Relaxed surfaces of InSBr (Pmmn)

Miller indices refer to the conventional cell with roughly a = 3.8 Å, b = 5.1 Å, c = 9.1 Å. A slab's termination, or an adsorbate's site, needn't be the most stable one. Unless it was free, the lattice is the bulk crystal's, which may come from another functional.

A (001) slab (4 Br, 4 In and 4 S atoms), relaxed in r2SCAN:
12
Lattice="3.804 0 0 0 5.3204 0 0 0 28.5429" pbc="T T F"
Br 2.853 3.99 7.176
In 0.951 3.99 9.104
S 0.951 1.33 9.415
S 2.853 3.99 10.866
In 2.853 1.33 11.177
Br 0.951 1.33 13.102
Br 2.853 3.99 15.441
In 0.951 3.99 17.366
S 0.951 1.33 17.677
S 2.853 3.99 19.127
In 2.853 1.33 19.439
Br 0.951 1.33 21.367

A (013) slab (10 Br, 10 In and 10 S atoms), relaxed in r2SCAN:
30
Lattice="3.804 0 0 0 17.9817 0 0 0 28.1722" pbc="T T F"
Br 0.951 16.732 7.429
S 2.853 13.324 8.003
In 2.853 15.707 9.058
In 0.951 12.687 9.557
Br 0.951 3.315 9.715
S 2.853 17.948 10.61
S 0.951 14.966 10.711
Br 2.853 11.257 10.9
In 2.853 2.478 11.451
Br 0.951 8.049 11.942
In 0.951 17.213 12.196
S 2.853 4.737 12.87
S 0.951 1.739 13.065
In 2.853 7.263 13.703
Br 2.853 16.356 13.924
Br 0.951 12.889 14.248
In 0.951 3.999 14.469
S 2.853 9.524 15.107
S 0.951 6.525 15.302
In 2.853 12.032 15.976
Br 2.853 3.214 16.23
In 0.951 8.785 16.721
Br 0.951 0.006 17.273
S 2.853 14.278 17.461
S 0.951 11.296 17.563
Br 2.853 7.948 18.457
In 2.853 16.557 18.615
In 0.951 13.538 19.115
S 0.951 15.92 20.169
Br 2.853 12.512 20.743
